Relaxed point defects in BaRb2Ta2O7 (I4/mmm)

Each is one defect in a periodic cell, named by the atoms that it adds and removes. Nearby atoms may have rearranged, and its site needn't be the most stable one. Unless it was free, the lattice is the bulk crystal's, which may come from another functional.

O in place of one Ta atom (Ba9O64Rb18Ta17, charge -2, atomic moments summing to 0.9 μB), loosely relaxed in r2SCAN:
108
Lattice="12.094 0 0 0 12.094 0 6.047 6.047 11.3687" pbc="T T T"
Ba 6.056 2.014 0.006
O 8.079 4.013 0.002
O 8.079 8.077 0.002
Ba 6.054 10.075 0.005
Ba 1.892 1.927 0.103
Ba 10.205 1.968 0.067
Ba 10.207 10.12 0.068
Ba 1.892 10.162 0.103
O 8.211 12.092 0.105
O 12.112 6.045 1.904
O 4.082 2.022 1.997
O 8.13 2.002 2.045
O 12.087 2.228 1.984
O 6.058 4.013 1.986
O 2.045 4.08 2.007
O 10.055 4.112 2.034
O 4.088 6.045 2.016
O 8.021 6.044 1.974
O 2.045 8.008 2.009
O 10.054 7.979 2.035
O 6.058 8.076 1.986
O 12.089 9.863 1.986
O 4.082 10.068 1.997
O 8.128 10.087 2.045
O 6.119 12.092 2.026
Ta 8.065 4.046 2.148
Ta 8.065 8.045 2.148
O 2.144 12.091 2.061
Ta 4.02 4.02 2.159
Ta 12.092 4.053 2.229
Ta 12.091 8.038 2.23
Ta 4.019 8.071 2.159
Ta 3.959 12.093 2.199
Ta 7.974 12.092 2.212
O 10.237 12.086 2.19
O 11.54 12.098 2.758
O 4.013 3.995 4.012
O 8.023 4.066 4.005
O 8.021 8.021 4.005
O 4.014 8.095 4.012
O 12.104 4.108 4.089
O 12.103 7.982 4.089
O 4.082 12.093 4.061
O 8.084 12.093 4.066
O 11.594 12.087 4.09
Rb 13.975 10.175 4.269
Rb 13.974 14.009 4.269
Rb 6.016 6.044 4.37
Rb 10.047 6.043 4.436
Rb 14.152 6.046 4.424
Rb 9.982 9.919 4.426
Rb 6.028 10.058 4.422
Rb 6.029 14.125 4.422
Rb 9.985 14.262 4.426
Rb 4.04 4.008 6.935
Rb 4.041 8.081 6.939
Rb 8.066 4.045 6.972
Rb 12.107 4.03 6.99
Rb 8.064 8.044 6.972
Rb 12.109 8.059 6.992
Rb 4.038 12.091 6.965
Rb 8.086 12.091 6.975
Rb 12.069 12.091 7.036
O 6.054 6.045 7.222
O 14.089 6.043 7.349
O 6.063 10.101 7.321
O 6.061 14.081 7.321
O 10.154 6.046 7.374
O 10.104 10.064 7.368
O 14.09 10.085 7.356
O 10.103 14.119 7.368
O 14.089 14.099 7.357
Ta 6.05 6.042 9.136
Ta 10.078 6.045 9.232
Ta 14.139 6.044 9.186
Ta 6.058 10.069 9.191
Ta 10.07 10.06 9.23
Ta 14.127 10.068 9.215
Ta 6.058 14.111 9.191
Ta 10.07 14.123 9.23
Ta 14.127 14.116 9.216
O 8.104 6.044 9.283
O 16.115 6.045 9.262
O 6.059 8.076 9.253
O 8.08 10.069 9.344
O 16.122 10.069 9.336
O 6.058 12.092 9.309
O 8.079 14.114 9.343
O 16.122 14.113 9.335
O 6.059 16.108 9.251
O 12.139 6.044 9.421
O 10.101 8.059 9.381
O 14.124 8.053 9.376
O 12.107 10.071 9.383
O 10.092 12.092 9.365
O 14.115 12.092 9.376
O 12.107 14.112 9.383
O 10.1 16.125 9.379
O 14.124 16.13 9.378
O 6.034 6.045 11.071
O 6.049 10.1 11.281
O 6.049 14.085 11.281
O 10.117 6.044 11.364
O 10.079 10.073 11.362
Ba 8.044 12.093 11.363
Ba 12.086 12.092 11.365
Ba 16.165 12.092 11.355
O 10.078 14.111 11.362

O in place of one Ta atom (Ba9O64Rb18Ta17, charge -4, atomic moments summing to 0.8 μB), loosely relaxed in r2SCAN:
108
Lattice="12.094 0 0 0 12.094 0 6.047 6.047 11.3687" pbc="T T T"
O 4.02 4.02 0.001
O 8.07 4.018 0.003
Ba 6.044 6.044 0.007
O 4.018 8.071 0.002
O 8.068 8.069 0.002
Ba 1.901 1.896 0.109
Ba 10.192 1.889 0.117
Ba 1.893 10.198 0.116
Ba 10.185 10.191 0.11
O 12.102 2.228 1.943
O 12.091 6.045 1.883
O 12.081 9.859 1.937
O 6.044 12.092 1.893
O 4.091 2.043 2.013
O 8 2.037 2.014
O 2.042 4.095 2.011
O 6.046 4.063 1.995
O 10.052 4.089 2.012
O 4.064 6.047 1.995
O 8.024 6.043 1.997
O 2.036 7.998 2.011
O 6.042 8.026 1.997
O 10.046 7.995 2.013
O 7.996 10.047 2.016
O 4.086 10.053 2.013
O 2.218 12.102 1.962
O 9.866 12.08 1.956
Ta 4.026 4.027 2.154
Ta 8.066 4.021 2.157
Ta 12.092 4.043 2.198
Ta 12.086 8.045 2.198
Ta 4.019 8.067 2.157
Ta 8.06 8.062 2.156
Ta 4.038 12.094 2.201
Ta 8.049 12.088 2.203
O 12.062 12.089 3.539
O 4.026 4.028 4.014
O 8.064 4.025 4.015
O 4.021 8.065 4.015
O 8.065 8.065 4.016
O 12.096 4.106 4.063
O 12.085 7.985 4.062
O 4.104 12.097 4.065
O 7.985 12.085 4.067
Rb 13.99 10.182 4.226
Rb 10.182 14.007 4.24
Rb 6.044 6.046 4.345
Rb 10.149 10.143 4.261
Rb 14.044 14.053 4.252
Rb 10.048 6.039 4.409
Rb 14.132 6.051 4.407
Rb 6.037 10.049 4.408
Rb 6.049 14.133 4.407
O 12.124 12.122 4.907
Rb 4.013 4.013 6.937
Rb 8.075 4.011 6.936
Rb 4.011 8.077 6.935
Rb 8.073 8.074 6.939
Rb 12.088 3.995 6.956
Rb 12.094 8.092 6.955
Rb 3.996 12.088 6.955
Rb 8.088 12.094 6.957
O 6.043 6.045 7.188
O 10.111 6.045 7.317
O 14.068 6.042 7.317
O 6.043 10.11 7.314
O 6.041 14.072 7.313
O 10.076 10.076 7.381
O 14.107 10.074 7.385
Rb 12.089 12.09 7.393
O 10.073 14.108 7.385
O 14.105 14.106 7.381
Ta 6.042 6.042 9.104
O 8.074 6.045 9.221
Ta 10.067 6.044 9.192
Ta 14.111 6.044 9.192
O 16.107 6.044 9.221
O 6.044 8.075 9.223
Ta 6.043 10.068 9.189
Ta 10.052 10.052 9.238
Ta 14.129 10.051 9.24
Ta 6.043 14.111 9.189
Ta 10.051 14.131 9.239
Ta 14.128 14.13 9.237
O 6.043 16.108 9.223
O 12.09 6.045 9.305
O 10.07 8.061 9.345
O 14.11 8.059 9.347
O 8.06 10.07 9.345
O 16.121 10.069 9.347
O 6.043 12.091 9.299
O 8.059 14.113 9.347
O 16.12 14.112 9.346
O 10.07 16.123 9.348
O 14.109 16.121 9.346
O 12.09 10.06 9.401
O 10.06 12.091 9.399
O 14.12 12.091 9.399
O 12.09 14.121 9.4
O 6.044 6.045 11.032
O 10.098 6.046 11.277
O 14.08 6.042 11.275
O 6.045 10.103 11.27
O 6.041 14.077 11.269
Ba 12.092 8.032 11.367
Ba 8.033 12.092 11.363
Ba 16.147 12.089 11.363
Ba 12.089 16.15 11.367

Rb in place of one O atom (Ba9O62Rb19Ta18, charge +1), loosely relaxed in r2SCAN:
108
Lattice="12.094 0 0 0 12.094 0 6.047 6.047 11.3687" pbc="T T T"
Ba 6.1 2.015 0.012
Ba 10.083 2.008 0.007
O 8.095 4.027 0.015
O 8.089 12.093 0.012
O 2.034 4.022 1.908
O 4.034 6.068 1.932
O 12.212 6.079 1.911
O 2.042 8.108 1.941
O 12.019 10.045 1.918
O 4.057 10.076 1.927
O 2.036 12.091 1.904
O 4.031 2.009 1.96
O 6.065 4.035 2.002
O 10.139 4.008 2.004
O 8.094 6.037 1.977
O 10.108 8.018 1.964
O 6.073 8.06 1.969
O 8.106 10.066 1.982
O 6.072 12.091 1.999
O 10.117 12.111 2
O 8.09 2.023 2.053
Ta 3.988 4.066 2.091
Ta 12.089 4.15 2.095
Ta 4.055 8.064 2.115
Ta 8.095 8.059 2.145
Ta 12.125 8.068 2.109
Ta 12.206 11.978 2.088
Ta 4.083 12.062 2.093
Ta 8.038 4.039 2.157
Ta 8.134 12.079 2.155
O 12.192 4.036 3.94
O 3.985 4.099 3.946
O 3.987 12.034 3.945
O 12.239 12.083 3.936
O 8.093 4.095 4.015
O 4.048 8.066 3.958
O 8.097 8.058 3.992
O 12.129 8.061 3.954
O 8.094 12.03 4.015
Rb 10.497 14.081 4.084
Rb 5.661 14.122 4.158
Rb 6.041 6.065 4.371
Rb 10.117 6.065 4.391
Rb 14.131 6.077 4.392
Rb 14.156 10.042 4.41
Rb 6.06 10.063 4.369
Rb 10.139 10.067 4.376
Rb 14.164 14.123 4.384
Rb 8.103 14.11 5.644
Rb 4.046 4.054 6.929
Rb 12.134 4.053 6.921
Rb 4.026 8.063 6.915
Rb 8.093 8.065 6.945
Rb 12.158 8.064 6.915
Rb 4.047 12.074 6.928
Rb 12.138 12.074 6.922
Rb 8.093 4.448 7.152
Rb 8.089 11.678 7.159
O 6.026 14.11 7.293
O 10.167 14.111 7.288
O 14.139 14.108 7.318
O 6.017 6.123 7.359
O 10.166 6.128 7.36
O 14.144 6.053 7.351
O 6.014 10.003 7.361
O 10.163 10.002 7.36
O 14.141 10.072 7.353
Ta 10.121 14.108 9.144
Ta 6.045 6.071 9.208
Ta 10.143 6.071 9.215
Ta 14.138 6.052 9.194
Ta 6.04 10.055 9.21
Ta 10.144 10.053 9.214
Ta 14.138 10.077 9.196
Ta 6.066 14.111 9.152
Ta 14.135 14.112 9.163
O 8.089 6.08 9.343
O 6.077 12.084 9.317
O 10.104 12.088 9.303
O 14.138 12.091 9.341
O 8.091 14.111 9.252
O 12.125 14.109 9.323
O 16.153 14.109 9.32
O 6.08 16.136 9.315
O 10.103 16.135 9.304
O 14.137 16.125 9.337
O 12.135 6.049 9.374
O 16.147 6.043 9.384
O 6.045 8.063 9.397
O 10.137 8.066 9.403
O 14.137 8.06 9.358
O 8.086 10.047 9.353
O 12.136 10.076 9.376
O 16.143 10.08 9.376
O 10.12 6.032 11.334
Ba 8.089 8.071 11.333
O 10.125 10.1 11.336
Ba 8.101 12.123 11.289
Ba 12.129 12.113 11.341
Ba 16.123 12.117 11.322
O 6.083 14.112 11.292
O 10.101 14.112 11.287
O 14.14 14.107 11.334
Ba 8.113 16.097 11.28
Ba 12.143 16.106 11.341
Ba 16.129 16.104 11.329
O 6.085 6.063 11.36
O 6.045 10.062 11.36

Rb in place of one O atom (Ba9O62Rb19Ta18, charge +3), loosely relaxed in r2SCAN:
108
Lattice="12.094 0 0 0 12.094 0 6.047 6.047 11.3687" pbc="T T T"
O 12.099 3.964 0.038
O 12.099 8.128 0.037
O 4.016 12.095 0.005
O 8.127 12.094 0.071
Ta 12.146 12.094 1.756
O 6.024 4.022 1.927
O 8.062 6.047 1.878
O 6.024 8.072 1.927
O 4.029 2.002 1.983
O 2.009 4.003 1.987
O 10.077 4.033 2.044
O 4.013 6.047 1.987
O 12.109 6.045 2.017
O 2.009 8.089 1.987
O 10.078 8.061 2.045
O 4.03 10.091 1.983
O 10.182 12.091 2.039
O 8.083 2.023 2.062
Ta 4.023 4.032 2.137
Ta 8.007 4.064 2.108
Ta 8.007 8.031 2.108
Ta 4.023 8.062 2.136
O 8.083 10.071 2.064
O 1.972 12.092 2.089
O 6.091 12.094 2.086
O 12.092 1.921 2.156
Ta 12.097 4.048 2.158
Ta 12.098 8.05 2.159
O 12.093 10.168 2.152
Ta 4.079 12.094 2.16
Ta 8.106 12.094 2.185
O 4.027 3.997 3.978
O 12.131 4.023 4.011
O 7.898 4.201 3.952
O 7.901 7.895 3.952
O 4.027 8.098 3.977
O 12.131 8.069 4.011
O 4.012 12.094 4.003
O 8.309 12.097 4.048
Rb 5.923 6.048 4.411
Rb 10.073 6.048 4.376
Rb 14.133 6.046 4.415
Rb 14.178 10.033 4.387
Rb 6.063 10.085 4.406
Rb 6.061 14.103 4.406
Rb 14.179 14.155 4.387
Rb 9.826 2.678 4.539
Rb 9.832 9.432 4.537
Rb 10.956 12.079 4.736
Rb 4.026 4.01 6.918
Rb 4.027 8.084 6.916
Rb 4.054 12.094 6.95
Rb 8.035 4.049 6.995
Rb 12.149 4.051 6.977
Rb 8.035 8.047 6.993
Rb 12.148 8.046 6.976
Rb 8.016 12.094 6.991
O 6.029 6.047 7.262
O 10.098 6.046 7.329
O 10.136 10.142 7.31
O 10.138 14.045 7.308
O 14.154 6.048 7.369
O 6.043 10.071 7.359
O 14.135 10.075 7.369
Rb 12.265 12.092 7.409
O 6.043 14.116 7.36
O 14.136 14.114 7.37
Ta 6.047 6.047 9.074
Ta 10.094 6.047 9.169
Ta 14.135 6.047 9.199
Ta 6.059 10.073 9.194
Ta 10.098 10.079 9.175
Ta 14.146 10.063 9.22
Ta 6.059 14.114 9.195
Ta 10.098 14.109 9.174
Ta 14.146 14.126 9.22
O 8.061 6.047 9.315
O 6.063 8.041 9.343
O 10.091 8.064 9.314
O 8.076 10.072 9.327
O 10.093 12.094 9.345
O 8.076 14.114 9.326
O 6.064 16.147 9.344
O 10.091 16.123 9.315
O 12.116 6.048 9.368
O 16.163 6.048 9.377
O 14.135 8.053 9.374
O 12.112 10.067 9.363
O 16.146 10.071 9.376
O 6.062 12.094 9.388
O 14.144 12.095 9.396
O 12.112 14.12 9.363
O 16.147 14.118 9.377
O 14.135 16.136 9.375
O 6.101 6.048 11.316
Ba 8.139 8.113 11.308
O 10.064 10.072 11.327
Ba 8.076 12.094 11.347
Ba 12.071 12.093 11.338
O 10.064 14.115 11.326
Ba 8.14 16.075 11.307
Ba 12.101 8.049 11.358
Ba 16.089 8.11 11.356
O 14.125 10.046 11.36
Ba 16.144 12.094 11.365
O 14.125 14.143 11.36
Ba 12.1 16.139 11.357
Ba 16.09 16.079 11.356

Rb in place of one O atom (Ba9O62Rb19Ta18, charge +2, atomic moments summing to 0.4 μB), loosely relaxed in r2SCAN:
108
Lattice="12.094 0 0 0 12.094 0 6.047 6.047 11.3687" pbc="T T T"
O 0.014 0.053 0.016
Ba 6.097 2.015 0.001
O 0.02 3.977 0.015
O 8.097 4.031 0.015
O 8.089 12.094 0.013
O 2.029 4.003 1.902
O 4.032 6.059 1.936
O 12.151 6.078 1.931
O 2.033 8.081 1.949
O 12.091 10.05 1.934
O 4.041 10.07 1.933
O 2.016 12.109 1.905
O 4.032 2.013 1.956
O 8.092 2.018 2.046
O 6.072 4.031 2.006
O 10.155 3.997 1.996
O 8.108 6.045 1.981
O 10.119 8.046 1.97
O 6.074 8.061 1.974
O 8.113 10.075 1.983
O 6.063 12.093 2.001
O 10.13 12.136 1.996
Ta 8.055 4.043 2.147
Ta 4.01 4.058 2.089
Ta 12.123 4.186 2.073
Ta 4.058 8.061 2.117
Ta 8.093 8.062 2.143
Ta 12.127 8.065 2.111
Ta 12.163 11.943 2.073
Ta 4.06 12.061 2.09
Ta 8.105 12.085 2.146
O 12.223 4.017 3.913
O 3.981 4.096 3.938
O 3.977 12.029 3.938
O 12.214 12.108 3.916
O 8.106 4.084 4.002
O 4.048 8.064 3.956
O 8.098 8.061 3.987
O 12.128 8.062 3.951
O 8.098 12.04 4.001
Rb 10.499 14.112 4.065
Rb 5.648 14.112 4.161
Rb 6.048 6.059 4.382
Rb 10.115 6.06 4.406
Rb 14.143 6.08 4.419
Rb 14.151 10.045 4.423
Rb 6.056 10.067 4.381
Rb 10.125 10.067 4.402
Rb 14.162 14.106 4.39
Rb 8.1 14.108 5.646
Rb 4.048 4.053 6.926
Rb 12.135 4.051 6.908
Rb 4.026 8.064 6.912
Rb 8.091 8.063 6.941
Rb 12.16 8.063 6.915
Rb 4.05 12.075 6.926
Rb 12.136 12.075 6.91
Rb 8.091 4.447 7.155
Rb 8.092 11.678 7.159
O 14.143 6.053 7.35
O 6.026 14.11 7.307
O 10.167 14.111 7.289
O 14.142 14.109 7.315
O 6.014 6.121 7.365
O 10.164 6.127 7.362
O 6.016 10.005 7.365
O 10.164 9.999 7.362
O 14.144 10.075 7.35
Ta 10.123 14.107 9.141
Ta 6.041 6.075 9.205
Ta 10.146 6.07 9.212
Ta 14.137 6.05 9.188
Ta 6.042 10.051 9.206
Ta 10.147 10.052 9.212
Ta 14.138 10.079 9.188
Ta 6.067 14.11 9.159
Ta 14.133 14.112 9.156
O 6.078 12.08 9.338
O 10.106 12.086 9.302
O 14.138 12.093 9.337
O 8.092 14.109 9.263
O 12.125 14.109 9.32
O 16.154 14.109 9.325
O 6.078 16.14 9.338
O 10.105 16.134 9.304
O 14.137 16.125 9.335
O 12.135 6.05 9.371
O 16.145 6.043 9.383
O 8.085 6.078 9.351
O 6.046 8.063 9.393
O 10.13 8.063 9.404
O 14.143 8.062 9.358
O 8.087 10.047 9.354
O 12.137 10.075 9.371
O 16.146 10.082 9.38
Ba 8.103 8.061 11.322
O 10.126 10.099 11.34
Ba 8.117 12.124 11.277
Ba 12.132 12.112 11.335
Ba 16.112 12.118 11.314
O 6.082 14.11 11.314
O 10.1 14.11 11.296
O 14.142 14.11 11.339
Ba 8.122 16.095 11.276
Ba 12.139 16.107 11.335
Ba 16.116 16.103 11.315
O 10.116 18.122 11.339
Ba 16.114 8.064 11.357

Ba in place of one O atom (Ba10O62Rb18Ta18, charge +4), loosely relaxed in r2SCAN:
108
Lattice="12.094 0 0 0 12.094 0 6.047 6.047 11.3687" pbc="T T T"
Ba 10.045 2.048 0.019
O 0.033 3.96 0.008
O 0.034 8.134 0.007
Ba 10.046 10.046 0.019
O 12.059 12.094 0.061
O 8.181 12.094 0.168
O 2.045 4.013 1.925
O 6.038 4.016 1.924
O 4.041 6.047 1.937
O 8.045 6.047 1.887
O 12.153 6.047 1.918
O 2.046 8.08 1.925
O 6.039 8.077 1.924
Ta 12.124 12.094 1.883
O 4.036 2.004 1.97
O 10.1 4.072 1.985
O 10.1 8.021 1.984
O 4.036 10.089 1.97
O 8.111 2.012 2.083
O 12.105 1.963 2.14
Ta 4.044 4.036 2.123
Ta 8.021 4.068 2.102
Ta 12.151 4.071 2.106
Ta 8.021 8.024 2.101
Ta 12.151 8.022 2.105
Ta 4.044 8.058 2.123
O 8.112 10.081 2.082
O 12.105 10.132 2.139
O 1.96 12.094 2.142
O 6.084 12.093 2.062
Ta 4.075 12.094 2.17
Ta 8.07 12.093 2.215
O 10.205 12.094 2.412
O 7.966 4.166 3.948
O 7.967 7.927 3.947
O 4.031 4.026 3.951
O 12.205 4.112 3.957
O 12.205 7.983 3.956
O 4.032 8.067 3.951
O 4.03 12.094 4.007
O 8.056 12.092 4.138
Rb 10.038 2.685 4.257
Rb 10.037 9.41 4.251
Rb 5.982 6.046 4.402
Rb 10.096 6.048 4.379
Rb 14.174 6.047 4.424
Rb 6.043 10.038 4.417
Rb 14.183 10.017 4.377
Rb 6.043 14.147 4.417
Rb 14.181 14.17 4.376
Ba 10.078 12.095 5.506
Rb 4.03 4.046 6.896
Rb 8.064 4.021 6.936
Rb 4.03 8.049 6.896
Rb 8.066 8.073 6.936
Rb 12.137 4.042 6.956
Rb 12.137 8.052 6.956
Rb 4.054 12.094 6.957
O 10.103 10.213 7.236
Rb 7.639 12.094 7.207
O 10.102 13.977 7.237
O 6.051 6.048 7.281
O 10.1 6.046 7.322
Rb 12.518 12.094 7.311
O 14.132 6.047 7.368
O 5.978 10.006 7.392
O 14.193 10.027 7.379
O 5.977 14.181 7.392
O 14.194 14.161 7.379
Ta 6.056 6.047 9.086
Ta 10.099 6.047 9.155
Ta 14.141 6.047 9.183
Ta 6.034 10.034 9.232
Ta 14.154 10.04 9.23
Ta 10.099 10.084 9.161
Ta 10.099 14.104 9.163
Ta 14.155 14.148 9.23
Ta 6.034 14.153 9.232
O 8.059 6.047 9.344
O 10.095 8.076 9.263
O 8.075 10.074 9.297
O 12.113 10.076 9.299
O 10.1 12.094 9.307
O 8.075 14.114 9.298
O 12.113 14.113 9.3
O 10.096 16.113 9.264
O 12.117 6.047 9.388
O 16.154 6.048 9.376
O 6.061 8.023 9.394
O 14.127 8.038 9.403
O 16.14 10.038 9.427
O 6.027 12.094 9.39
O 14.166 12.094 9.383
O 16.14 14.15 9.429
O 6.061 16.165 9.393
O 14.127 16.15 9.403
O 10.091 10.07 11.249
O 10.091 14.118 11.249
Ba 8.145 8.09 11.309
Ba 8.101 12.094 11.302
Ba 12.086 12.094 11.307
Ba 8.145 16.099 11.308
O 10.057 6.048 11.365
Ba 12.099 8.045 11.352
O 14.104 10.041 11.356
Ba 16.138 12.094 11.354
O 14.103 14.148 11.356
Ba 12.099 16.144 11.352

Ta in place of one O atom (Ba9O62Rb18Ta19, charge +3), relaxed in r2SCAN:
108
Lattice="12.094 0 0 0 12.094 0 6.047 6.047 11.3687" pbc="T T T"
O 4.025 0.004 0.006
O 0.043 0.069 0.039
O 8.076 0.057 0.011
O 0.042 3.96 0.04
O 4.025 4.026 0.005
O 8.076 3.975 0.011
Ba 6.074 6.053 0.005
O 0.016 8.062 0.026
O 4.05 8.064 0.011
Ba 6.076 10.074 0.005
Ta 12.197 4.108 1.948
Ta 12.197 12.013 1.95
O 4.051 2.015 1.999
O 6.087 3.959 1.993
O 10.08 4.035 1.972
O 4.048 6.036 1.998
O 8.077 6.051 1.972
O 2.019 8.062 1.992
O 6.058 8.064 2.022
O 10.088 8.064 1.999
O 4.047 10.09 1.998
O 8.078 10.076 1.973
O 10.083 12.09 1.964
O 6.088 12.164 1.994
O 2.017 3.973 2.051
O 12.031 6.034 2.104
O 12.032 10.09 2.102
Ta 4.102 12.101 2.149
O 2.015 12.155 2.051
O 8.47 2.018 2.222
Ta 4.098 4.025 2.15
Ta 8.089 4.089 2.169
Ta 4.054 8.063 2.174
Ta 8.093 8.066 2.169
Ta 12.103 8.059 2.177
Ta 8.095 12.043 2.169
Ta 10.68 2.021 2.803
O 11.785 3.362 3.786
O 11.78 12.76 3.783
O 4.043 4.048 3.995
O 8.014 4.158 4.015
O 3.995 8.063 4.016
O 8.114 8.063 4.008
O 12.125 8.062 4.02
O 8.019 11.969 4.014
O 4.042 12.077 3.994
Rb 10.119 6.019 4.409
Rb 14.138 6.037 4.4
Rb 6.037 6.095 4.418
Rb 6.04 10.033 4.416
Rb 10.12 10.104 4.409
Rb 14.138 10.086 4.399
Rb 5.92 14.109 4.392
Rb 14.189 14.107 4.436
Rb 9.021 14.111 5.173
Rb 4.049 4.008 6.938
Rb 12.092 3.984 6.882
Rb 3.994 8.062 6.902
Rb 8.126 8.063 6.907
Rb 12.11 8.062 6.935
Rb 4.048 12.118 6.939
Rb 12.093 12.142 6.883
Rb 8.036 4.179 7.114
Rb 8.039 11.946 7.115
O 14.11 6.008 7.325
O 6.042 6.078 7.31
O 6.042 10.049 7.309
O 14.11 10.117 7.325
O 10.113 6.036 7.354
O 10.114 10.089 7.355
O 6.137 14.109 7.357
O 10.163 14.11 7.423
O 14.117 14.11 7.354
Ta 6.059 6.056 9.126
Ta 6.059 10.07 9.125
Ta 10.116 6.042 9.194
Ta 14.104 6.026 9.159
Ta 10.115 10.083 9.195
Ta 14.104 10.099 9.159
Ta 6.066 14.11 9.2
Ta 14.117 14.11 9.197
O 16.151 6.04 9.344
O 8.064 6.055 9.344
O 6.059 8.063 9.347
O 14.121 8.063 9.292
O 8.064 10.07 9.344
O 16.151 10.086 9.343
Ta 10.114 14.11 9.252
O 16.159 14.11 9.339
O 12.113 6.038 9.359
O 10.112 8.062 9.361
O 12.113 10.087 9.36
O 6.071 12.073 9.371
O 10.092 12.088 9.384
O 14.131 12.09 9.363
O 8.086 14.11 9.389
O 12.125 14.11 9.396
O 6.072 16.146 9.371
O 10.092 16.132 9.383
O 14.131 16.13 9.364
Ba 16.077 8.062 11.131
Ba 8.166 8.061 11.287
Ba 12.126 8.062 11.337
Ba 8.129 12.13 11.342
Ba 16.107 12.122 11.335
Ba 8.13 16.089 11.342
Ba 16.108 16.097 11.335
O 14.148 14.109 11.354

Ta in place of one O atom (Ba9O62Rb18Ta19, charge +5), loosely relaxed in r2SCAN:
108
Lattice="12.094 0 0 0 12.094 0 6.047 6.047 11.3687" pbc="T T T"
O 0.029 0.061 0.026
Ba 1.994 5.945 0.045
Ba 10.068 5.993 0.029
O 0.055 8.084 0.021
O 8.017 8.065 0.01
O 4.008 12.013 0.009
O 7.964 12.1 0.047
O 8.065 3.997 0.06
O 12.086 3.957 0.102
Ba 6.078 5.945 0.055
O 10.056 12.047 1.707
Ta 12.16 11.934 1.905
O 4.019 1.97 1.984
O 1.989 3.927 2.045
O 6.043 3.94 2.014
O 8.041 6.037 2.029
O 12.111 6.032 2.015
O 2.045 8.059 1.99
O 6.009 8.056 1.99
O 10.084 8.05 2.016
O 4.019 10.058 2.003
O 8.03 10.087 2.018
Ta 8.007 12.01 1.973
O 8.313 1.979 2.108
O 10.071 4.093 2.143
O 4.018 6.033 2.061
O 12.102 10.072 2.085
O 6.078 12.124 2.121
Ta 4.031 3.99 2.212
Ta 8.065 4.005 2.221
Ta 12.086 4.063 2.234
Ta 8.034 8.008 2.157
Ta 12.122 7.991 2.158
O 1.954 12.128 2.155
Ta 4.032 12.082 2.189
O 11.769 1.944 2.287
Ta 4.033 8.049 2.3
Ta 10.295 13.24 3.476
O 8.651 12.204 3.895
O 4.032 3.956 4.036
O 8.002 8.096 3.991
O 12.171 8.062 3.992
O 4.021 12.06 4.015
O 7.933 4.07 4.055
O 12.149 4.123 4.072
O 4.036 8.107 4.102
Rb 10.065 6.318 4.352
Rb 6.091 14.044 4.436
Rb 6.01 6.045 4.452
Rb 14.159 6.036 4.476
Rb 10.108 9.895 4.508
Rb 6.104 10.121 4.452
Rb 14.097 10.082 4.471
Rb 14.016 14.065 4.473
O 10.949 13.288 5.156
Rb 10.002 3.55 5.551
Rb 4.026 3.971 6.94
Rb 4.032 12.06 6.946
Rb 8.166 12.107 6.902
Rb 8.034 8.042 6.952
Rb 12.113 8.024 6.963
Rb 4.036 8.126 6.957
Rb 12.438 4.063 7.119
Rb 12.16 11.995 7.12
Rb 7.666 4.115 7.153
O 10.056 5.952 7.321
O 5.922 6.097 7.363
O 14.198 6.082 7.374
O 10.069 10.026 7.363
O 14.11 10.045 7.391
O 6.092 10.117 7.371
O 6.036 14.039 7.396
O 14.153 14.055 7.402
Ta 10.072 6.02 9.155
Ta 6.005 6.072 9.176
Ta 14.129 6.054 9.191
Ta 10.079 10.03 9.195
Ta 6.062 10.078 9.194
Ta 14.115 10.055 9.221
O 10.075 12.124 9.246
Ta 6.028 14.056 9.23
Ta 14.136 14.056 9.232
O 10.069 16.021 9.236
O 8.037 6.012 9.345
O 12.083 6.008 9.34
O 10.067 8.014 9.344
O 8.122 14.095 9.266
O 12.039 14.092 9.275
O 14.099 8.042 9.409
O 6.05 8.059 9.375
O 8.066 10.065 9.389
O 12.084 10.055 9.383
O 16.134 10.084 9.369
O 6.068 12.077 9.448
O 14.09 12.071 9.419
O 16.131 14.056 9.404
O 6.023 16.124 9.391
O 14.119 16.116 9.39
O 16.113 6.044 9.473
Ta 10.085 14.057 9.512
Ba 8.104 8.088 11.343
Ba 12.052 8.078 11.349
Ba 16.114 8.139 11.316
O 10.074 14.072 11.343
Ba 16.104 16.02 11.325
Ba 8.077 16.104 11.33
O 10.065 10.091 11.354
Ba 12.086 16.113 11.352
